Relaxed structures from a DFT study of Pd at the Σ3 (111)[1-10] symmetric tilt grain boundary in fcc Cu

They can include metastable forms and reference structures, such as a clean host or a free molecule. Learned potentials proposed many of the starting structures, and made any amorphous part.

A periodic cell (Cu143Pd), relaxed in r2SCAN with the first 12 atoms held:
144
Lattice="7.5851 -4.3793 0 7.5851 4.3793 0 0 0 24.7719" pbc="T T T"
Cu 5.057 -2.19 0
Cu 7.585 -2.19 0
Cu 10.113 -2.19 0
Cu 1.264 0 0
Cu 3.793 0 0
Cu 6.321 0 0
Cu 8.849 0 0
Cu 11.378 0 0
Cu 13.906 0 0
Cu 5.057 2.19 0
Cu 7.585 2.19 0
Cu 10.113 2.19 0
Cu 6.314 -2.916 2.066
Cu 8.843 -2.916 2.064
Cu 2.522 -0.726 2.064
Cu 5.05 -0.726 2.065
Cu 7.578 -0.727 2.065
Cu 10.108 -0.726 2.065
Cu 12.636 -0.726 2.065
Cu 3.787 1.464 2.066
Cu 6.315 1.463 2.065
Cu 8.843 1.463 2.066
Cu 11.371 1.463 2.065
Cu 7.579 3.653 2.064
Cu 7.573 -3.643 4.123
Cu 3.781 -1.453 4.124
Cu 6.309 -1.453 4.126
Cu 8.838 -1.454 4.124
Cu 11.367 -1.452 4.126
Cu 2.518 0.736 4.123
Cu 5.047 0.736 4.126
Cu 7.573 0.735 4.126
Cu 10.103 0.735 4.126
Cu 12.63 0.737 4.126
Cu 6.31 2.926 4.124
Cu 8.838 2.925 4.123
Cu 5.039 -2.18 6.187
Cu 7.569 -2.181 6.184
Cu 10.1 -2.181 6.183
Cu 1.25 0.008 6.181
Cu 3.779 0.009 6.184
Cu 6.306 0.008 6.192
Cu 8.835 0.005 6.187
Cu 11.363 0.008 6.192
Cu 13.89 0.009 6.184
Cu 5.045 2.2 6.187
Cu 7.571 2.197 6.183
Cu 10.099 2.197 6.184
Cu 6.295 -2.905 8.242
Cu 8.83 -2.907 8.239
Cu 2.51 -0.72 8.239
Cu 3.78 1.474 8.242
Cu 8.83 1.463 8.242
Cu 7.565 3.659 8.239
Cu 5.034 -0.716 8.253
Cu 7.565 -0.724 8.253
Cu 10.095 -0.724 8.253
Cu 12.626 -0.716 8.253
Cu 6.306 1.472 8.253
Cu 11.354 1.473 8.253
Cu 7.541 -3.624 10.276
Cu 8.825 -1.455 10.318
Cu 3.76 -1.442 10.318
Cu 6.287 -1.443 10.312
Cu 11.362 -1.442 10.312
Cu 5.04 0.75 10.312
Cu 7.562 0.734 10.312
Cu 10.087 0.734 10.312
Cu 2.524 0.755 10.278
Cu 12.61 0.75 10.312
Cu 6.304 2.938 10.318
Cu 8.825 2.91 10.278
Cu 5.016 -2.167 12.387
Cu 7.528 -2.142 12.386
Cu 10.11 -2.142 12.387
Pd 1.232 0.018 12.387
Cu 3.8 0.026 12.387
Cu 6.29 0.017 12.387
Cu 8.819 0.007 12.387
Cu 11.347 0.018 12.387
Cu 13.836 0.025 12.386
Cu 5.035 2.212 12.387
Cu 7.542 2.168 12.387
Cu 10.094 2.169 12.387
Cu 7.541 -3.624 14.497
Cu 8.826 -1.455 14.455
Cu 3.761 -1.442 14.456
Cu 6.288 -1.443 14.462
Cu 11.363 -1.443 14.461
Cu 5.04 0.749 14.461
Cu 7.563 0.734 14.461
Cu 10.088 0.734 14.461
Cu 12.611 0.749 14.462
Cu 2.525 0.754 14.496
Cu 6.305 2.937 14.455
Cu 8.826 2.91 14.496
Cu 6.296 -2.905 16.531
Cu 8.83 -2.907 16.534
Cu 2.511 -0.72 16.534
Cu 5.035 -0.717 16.52
Cu 7.566 -0.724 16.52
Cu 10.096 -0.724 16.52
Cu 12.627 -0.717 16.52
Cu 3.78 1.474 16.531
Cu 6.306 1.472 16.52
Cu 8.831 1.463 16.531
Cu 11.355 1.472 16.521
Cu 7.565 3.659 16.534
Cu 5.04 -2.18 18.586
Cu 7.569 -2.181 18.59
Cu 10.1 -2.181 18.589
Cu 1.25 0.008 18.592
Cu 3.779 0.009 18.589
Cu 6.306 0.008 18.581
Cu 8.835 0.005 18.585
Cu 11.363 0.009 18.581
Cu 13.89 0.009 18.59
Cu 5.045 2.199 18.585
Cu 7.571 2.196 18.589
Cu 10.099 2.197 18.589
Cu 7.573 -3.642 20.65
Cu 3.781 -1.453 20.648
Cu 6.308 -1.452 20.647
Cu 8.837 -1.454 20.649
Cu 11.367 -1.452 20.647
Cu 2.517 0.737 20.649
Cu 5.046 0.737 20.646
Cu 7.573 0.735 20.647
Cu 10.102 0.735 20.646
Cu 12.629 0.737 20.647
Cu 6.31 2.927 20.649
Cu 8.838 2.925 20.649
Cu 6.313 -2.915 22.707
Cu 8.842 -2.916 22.708
Cu 2.522 -0.726 22.708
Cu 5.05 -0.726 22.707
Cu 7.578 -0.727 22.707
Cu 10.107 -0.726 22.707
Cu 12.635 -0.725 22.707
Cu 3.786 1.464 22.707
Cu 6.314 1.464 22.707
Cu 8.842 1.463 22.707
Cu 11.37 1.464 22.707
Cu 7.578 3.653 22.708

A periodic cell (Cu143Pd), relaxed in r2SCAN with the first 12 atoms held:
144
Lattice="7.5851 -4.3793 0 7.5851 4.3793 0 0 0 24.7719" pbc="T T T"
Cu 5.057 -2.19 0
Cu 7.585 -2.19 0
Cu 10.113 -2.19 0
Cu 1.264 0 0
Cu 3.793 0 0
Cu 6.321 0 0
Cu 8.849 0 0
Cu 11.378 0 0
Cu 13.906 0 0
Cu 5.057 2.19 0
Cu 7.585 2.19 0
Cu 10.113 2.19 0
Cu 6.314 -2.916 2.066
Cu 8.843 -2.916 2.064
Cu 2.523 -0.727 2.064
Cu 5.051 -0.727 2.065
Cu 7.578 -0.726 2.066
Cu 10.108 -0.727 2.064
Cu 12.637 -0.725 2.066
Cu 3.787 1.463 2.063
Cu 6.316 1.463 2.066
Cu 8.843 1.462 2.066
Cu 11.372 1.462 2.066
Cu 7.58 3.653 2.065
Cu 7.574 -3.642 4.123
Cu 3.782 -1.455 4.123
Cu 6.308 -1.452 4.126
Cu 8.838 -1.454 4.123
Cu 11.369 -1.454 4.123
Cu 2.518 0.736 4.121
Cu 5.047 0.737 4.123
Cu 7.575 0.736 4.13
Cu 10.103 0.733 4.126
Cu 12.631 0.736 4.13
Cu 6.313 2.927 4.126
Cu 8.84 2.924 4.123
Cu 5.038 -2.179 6.191
Cu 7.563 -2.177 6.181
Cu 10.099 -2.179 6.179
Cu 1.248 0.008 6.179
Cu 3.779 0.008 6.179
Cu 6.303 0.011 6.191
Cu 8.833 0.005 6.191
Cu 11.364 0.005 6.191
Cu 13.894 0.012 6.191
Cu 5.049 2.202 6.182
Cu 7.574 2.2 6.191
Cu 10.099 2.191 6.182
Cu 8.809 -2.896 8.217
Cu 2.509 -0.744 8.218
Cu 3.795 1.483 8.218
Cu 6.295 -2.904 8.252
Cu 5.034 -0.716 8.257
Cu 7.559 -0.715 8.252
Cu 10.094 -0.724 8.257
Cu 12.63 -0.714 8.252
Cu 6.309 1.476 8.252
Cu 8.83 1.462 8.252
Cu 11.358 1.462 8.252
Cu 7.57 3.663 8.257
Cu 7.524 -3.635 10.322
Cu 3.787 -1.479 10.322
Cu 6.296 -1.445 10.323
Cu 8.807 -1.414 10.322
Cu 11.374 -1.413 10.322
Pd 2.505 0.744 10.316
Cu 5.071 0.745 10.322
Cu 7.561 0.743 10.323
Cu 10.09 0.742 10.323
Cu 12.619 0.744 10.323
Cu 6.299 2.934 10.323
Cu 8.807 2.9 10.322
Cu 5.032 -2.176 12.399
Cu 7.557 -2.173 12.394
Cu 10.084 -2.151 12.426
Cu 1.216 0.007 12.426
Cu 3.781 0.007 12.427
Cu 6.297 0.015 12.399
Cu 8.819 0.024 12.398
Cu 11.349 0.024 12.398
Cu 13.87 0.015 12.398
Cu 5.025 2.206 12.394
Cu 7.55 2.203 12.398
Cu 10.084 2.209 12.394
Cu 7.558 -3.634 14.47
Cu 3.771 -1.451 14.47
Cu 6.298 -1.446 14.463
Cu 8.823 -1.444 14.47
Cu 11.358 -1.444 14.469
Cu 2.505 0.744 14.469
Cu 5.038 0.744 14.47
Cu 7.562 0.743 14.467
Cu 10.091 0.743 14.463
Cu 12.619 0.743 14.467
Cu 6.299 2.933 14.463
Cu 8.826 2.929 14.469
Cu 6.302 -2.908 16.527
Cu 8.831 -2.909 16.527
Cu 2.511 -0.72 16.527
Cu 5.04 -0.72 16.527
Cu 7.566 -0.719 16.527
Cu 10.096 -0.719 16.527
Cu 12.626 -0.719 16.526
Cu 3.775 1.47 16.527
Cu 6.305 1.471 16.527
Cu 8.832 1.468 16.526
Cu 11.36 1.469 16.527
Cu 7.567 3.66 16.527
Cu 5.042 -2.181 18.587
Cu 7.57 -2.181 18.587
Cu 10.099 -2.181 18.588
Cu 1.249 0.009 18.588
Cu 3.778 0.008 18.587
Cu 6.306 0.009 18.587
Cu 8.834 0.008 18.587
Cu 11.364 0.008 18.588
Cu 13.892 0.01 18.587
Cu 5.042 2.198 18.587
Cu 7.571 2.198 18.588
Cu 10.099 2.198 18.587
Cu 7.573 -3.642 20.648
Cu 3.781 -1.453 20.648
Cu 6.31 -1.453 20.647
Cu 8.838 -1.453 20.648
Cu 11.366 -1.453 20.648
Cu 2.517 0.737 20.648
Cu 5.045 0.737 20.648
Cu 7.574 0.736 20.649
Cu 10.102 0.736 20.647
Cu 12.63 0.737 20.649
Cu 6.31 2.926 20.647
Cu 8.838 2.926 20.648
Cu 6.314 -2.915 22.707
Cu 8.843 -2.916 22.707
Cu 2.522 -0.726 22.707
Cu 5.051 -0.726 22.708
Cu 7.578 -0.726 22.707
Cu 10.107 -0.726 22.707
Cu 12.636 -0.726 22.707
Cu 3.786 1.464 22.708
Cu 6.314 1.464 22.708
Cu 8.843 1.464 22.707
Cu 11.371 1.464 22.708
Cu 7.578 3.653 22.707

A slab (Cu143Pd), relaxed in r2SCAN with the first 12 atoms held:
144
Lattice="7.5851 -4.3793 0 7.5851 4.3793 0 0 0 35.64" pbc="T T F"
Cu 5.057 -2.19 18.85
Cu 7.586 -2.19 18.85
Cu 10.114 -2.19 18.85
Cu 1.265 0 18.85
Cu 3.793 0 18.85
Cu 6.322 0 18.85
Cu 8.85 0 18.85
Cu 11.378 0 18.85
Cu 13.907 0 18.85
Cu 5.057 2.189 18.85
Cu 7.586 2.189 18.85
Cu 10.114 2.189 18.85
Pd 1.266 -0.001 6.375
Cu 5.057 -2.189 6.481
Cu 7.566 -2.157 6.468
Cu 10.137 -2.157 6.468
Cu 3.834 0.001 6.468
Cu 6.323 -0.001 6.484
Cu 8.851 -0.003 6.48
Cu 11.38 -0.001 6.484
Cu 13.868 0.001 6.468
Cu 5.061 2.19 6.48
Cu 7.569 2.153 6.468
Cu 10.134 2.154 6.469
Cu 7.58 -3.646 8.521
Cu 3.789 -1.457 8.518
Cu 6.319 -1.459 8.526
Cu 8.849 -1.463 8.518
Cu 11.379 -1.459 8.526
Cu 2.533 0.733 8.52
Cu 5.058 0.732 8.526
Cu 7.585 0.729 8.526
Cu 10.112 0.729 8.526
Cu 12.64 0.732 8.526
Cu 6.324 2.922 8.518
Cu 8.848 2.914 8.52
Cu 6.324 -2.921 10.581
Cu 8.849 -2.919 10.583
Cu 2.529 -0.73 10.583
Cu 5.055 -0.73 10.581
Cu 7.586 -0.731 10.581
Cu 10.113 -0.731 10.581
Cu 12.644 -0.73 10.581
Cu 3.79 1.458 10.58
Cu 6.322 1.461 10.581
Cu 8.849 1.464 10.58
Cu 11.377 1.462 10.581
Cu 7.585 3.65 10.583
Cu 5.059 -2.191 12.646
Cu 7.586 -2.19 12.649
Cu 10.114 -2.19 12.649
Cu 1.265 0 12.648
Cu 3.793 -0.001 12.649
Cu 6.322 0 12.645
Cu 8.85 0.001 12.646
Cu 11.379 0 12.646
Cu 13.907 -0.001 12.649
Cu 5.057 2.189 12.646
Cu 7.586 2.189 12.649
Cu 10.115 2.189 12.649
Cu 7.584 -3.649 14.715
Cu 3.792 -1.459 14.714
Cu 6.32 -1.459 14.714
Cu 8.849 -1.459 14.714
Cu 11.377 -1.459 14.714
Cu 2.528 0.73 14.714
Cu 5.057 0.73 14.714
Cu 7.584 0.73 14.714
Cu 10.113 0.73 14.714
Cu 12.641 0.73 14.714
Cu 6.32 2.92 14.714
Cu 8.849 2.92 14.714
Cu 6.319 -2.918 16.779
Cu 8.848 -2.918 16.78
Cu 2.527 -0.729 16.78
Cu 5.055 -0.729 16.78
Cu 7.584 -0.729 16.78
Cu 10.112 -0.729 16.78
Cu 12.641 -0.729 16.78
Cu 3.791 1.461 16.779
Cu 6.32 1.461 16.78
Cu 8.848 1.46 16.779
Cu 11.376 1.461 16.78
Cu 7.584 3.65 16.78
Cu 6.322 -2.92 20.921
Cu 8.85 -2.92 20.921
Cu 2.529 -0.73 20.921
Cu 5.058 -0.73 20.921
Cu 7.586 -0.73 20.921
Cu 10.115 -0.731 20.921
Cu 12.643 -0.73 20.921
Cu 3.794 1.459 20.921
Cu 6.322 1.459 20.921
Cu 8.851 1.459 20.921
Cu 11.379 1.459 20.921
Cu 7.586 3.649 20.921
Cu 7.587 -3.65 22.986
Cu 3.795 -1.461 22.986
Cu 6.323 -1.461 22.986
Cu 8.851 -1.461 22.986
Cu 11.38 -1.461 22.986
Cu 2.531 0.729 22.986
Cu 5.059 0.729 22.986
Cu 7.587 0.729 22.986
Cu 10.116 0.729 22.986
Cu 12.644 0.729 22.986
Cu 6.323 2.919 22.986
Cu 8.851 2.919 22.986
Cu 5.059 -2.19 25.052
Cu 7.587 -2.19 25.052
Cu 10.115 -2.19 25.052
Cu 1.266 -0.001 25.052
Cu 3.794 -0.001 25.052
Cu 6.323 -0.001 25.052
Cu 8.851 -0.001 25.052
Cu 11.38 -0.001 25.052
Cu 13.908 -0.001 25.052
Cu 5.059 2.189 25.052
Cu 7.587 2.189 25.052
Cu 10.115 2.189 25.052
Cu 6.321 -2.919 27.112
Cu 8.849 -2.919 27.112
Cu 2.528 -0.729 27.112
Cu 5.056 -0.729 27.112
Cu 7.585 -0.729 27.112
Cu 10.113 -0.729 27.112
Cu 12.641 -0.729 27.112
Cu 3.792 1.46 27.112
Cu 6.321 1.46 27.112
Cu 8.849 1.46 27.112
Cu 11.377 1.46 27.112
Cu 7.585 3.65 27.112
Cu 7.587 -3.65 29.154
Cu 3.795 -1.461 29.154
Cu 6.323 -1.461 29.154
Cu 8.851 -1.46 29.154
Cu 11.38 -1.461 29.154
Cu 2.531 0.729 29.154
Cu 5.059 0.729 29.154
Cu 7.587 0.729 29.154
Cu 10.116 0.729 29.154
Cu 12.644 0.729 29.154
Cu 6.323 2.919 29.154
Cu 8.851 2.919 29.154

A slab (Cu143Pd), relaxed in r2SCAN with the first 12 atoms held:
144
Lattice="7.5851 -4.3793 0 7.5851 4.3793 0 0 0 35.64" pbc="T T F"
Cu 5.057 -2.19 18.85
Cu 7.586 -2.19 18.85
Cu 10.114 -2.19 18.85
Cu 1.265 0 18.85
Cu 3.793 0 18.85
Cu 6.322 0 18.85
Cu 8.85 0 18.85
Cu 11.378 0 18.85
Cu 13.907 0 18.85
Cu 5.057 2.189 18.85
Cu 7.586 2.189 18.85
Cu 10.114 2.189 18.85
Cu 5.056 -2.189 6.481
Cu 7.585 -2.189 6.481
Cu 10.113 -2.189 6.481
Cu 1.264 0.001 6.481
Cu 3.792 0.001 6.481
Cu 6.32 0.001 6.481
Cu 8.849 0.001 6.48
Cu 11.377 0.001 6.481
Cu 13.905 0.001 6.481
Cu 5.056 2.191 6.481
Cu 7.585 2.191 6.481
Cu 10.113 2.191 6.481
Cu 7.583 -3.648 8.523
Cu 3.791 -1.458 8.523
Cu 6.319 -1.458 8.523
Cu 8.848 -1.458 8.523
Cu 11.376 -1.458 8.523
Cu 2.526 0.732 8.523
Cu 5.055 0.732 8.523
Cu 7.583 0.732 8.523
Cu 10.111 0.732 8.523
Cu 12.64 0.732 8.523
Cu 6.319 2.921 8.523
Cu 8.847 2.921 8.523
Cu 6.322 -2.92 10.582
Cu 8.851 -2.92 10.582
Cu 2.53 -0.73 10.582
Cu 5.058 -0.73 10.582
Cu 7.587 -0.73 10.582
Cu 10.115 -0.73 10.582
Cu 12.643 -0.73 10.582
Cu 3.794 1.46 10.582
Cu 6.322 1.46 10.582
Cu 8.851 1.46 10.582
Cu 11.379 1.46 10.582
Cu 7.587 3.649 10.582
Cu 5.057 -2.189 12.648
Cu 7.585 -2.189 12.648
Cu 10.114 -2.189 12.648
Cu 1.264 0 12.648
Cu 3.793 0 12.648
Cu 6.322 0 12.648
Cu 8.85 0 12.648
Cu 11.378 0 12.648
Cu 13.906 0 12.648
Cu 5.057 2.19 12.648
Cu 7.585 2.19 12.648
Cu 10.114 2.19 12.648
Cu 7.584 -3.648 14.715
Cu 3.791 -1.459 14.714
Cu 6.32 -1.459 14.714
Cu 8.848 -1.459 14.715
Cu 11.376 -1.459 14.714
Cu 2.527 0.731 14.714
Cu 5.056 0.731 14.714
Cu 7.584 0.731 14.714
Cu 10.112 0.731 14.714
Cu 12.641 0.731 14.715
Cu 6.32 2.921 14.715
Cu 8.848 2.921 14.714
Cu 6.319 -2.918 16.779
Cu 8.848 -2.918 16.78
Cu 2.527 -0.729 16.78
Cu 5.055 -0.729 16.78
Cu 7.584 -0.729 16.779
Cu 10.112 -0.729 16.779
Cu 12.64 -0.729 16.78
Cu 3.791 1.461 16.779
Cu 6.319 1.461 16.779
Cu 8.848 1.461 16.78
Cu 11.376 1.461 16.779
Cu 7.584 3.65 16.78
Cu 6.322 -2.92 20.919
Cu 8.851 -2.92 20.918
Cu 2.53 -0.732 20.92
Cu 5.057 -0.729 20.922
Cu 7.586 -0.731 20.92
Cu 10.117 -0.731 20.919
Cu 12.646 -0.73 20.922
Cu 3.795 1.46 20.92
Cu 6.323 1.459 20.925
Cu 8.852 1.456 20.922
Cu 11.38 1.459 20.925
Cu 7.588 3.647 20.919
Cu 7.585 -3.65 22.98
Cu 3.791 -1.459 22.991
Cu 6.317 -1.457 22.982
Cu 8.851 -1.459 22.98
Cu 11.385 -1.457 22.983
Cu 2.531 0.729 22.98
Cu 5.056 0.732 22.991
Cu 7.586 0.726 22.991
Cu 10.116 0.726 22.991
Cu 12.646 0.731 22.991
Cu 6.326 2.92 22.991
Cu 8.851 2.913 22.983
Cu 7.566 -2.178 25.028
Cu 10.131 -2.178 25.027
Cu 1.264 -0.02 25.028
Cu 5.05 -2.185 25.056
Cu 3.788 0.003 25.061
Cu 6.314 0.004 25.056
Cu 8.848 -0.004 25.061
Cu 11.383 0.004 25.057
Cu 13.909 0.003 25.061
Cu 5.062 2.194 25.057
Cu 7.585 2.184 25.057
Cu 10.112 2.184 25.057
Cu 6.281 -2.919 27.128
Pd 8.847 -2.918 27.14
Cu 2.546 -0.761 27.128
Cu 5.055 -0.728 27.124
Cu 7.565 -0.695 27.128
Cu 10.13 -0.695 27.128
Cu 12.64 -0.729 27.124
Cu 3.829 1.46 27.128
Cu 6.319 1.461 27.125
Cu 8.848 1.461 27.124
Cu 11.376 1.462 27.125
Cu 7.564 3.618 27.128
Cu 7.556 -3.668 29.222
Cu 3.803 -1.464 29.18
Cu 6.324 -1.461 29.172
Cu 11.377 -1.462 29.173
Cu 8.851 -1.424 29.222
Cu 2.56 0.712 29.221
Cu 5.066 0.724 29.18
Cu 7.587 0.739 29.179
Cu 10.114 0.739 29.18
Cu 12.635 0.724 29.179
Cu 6.313 2.915 29.18
Cu 8.851 2.922 29.173
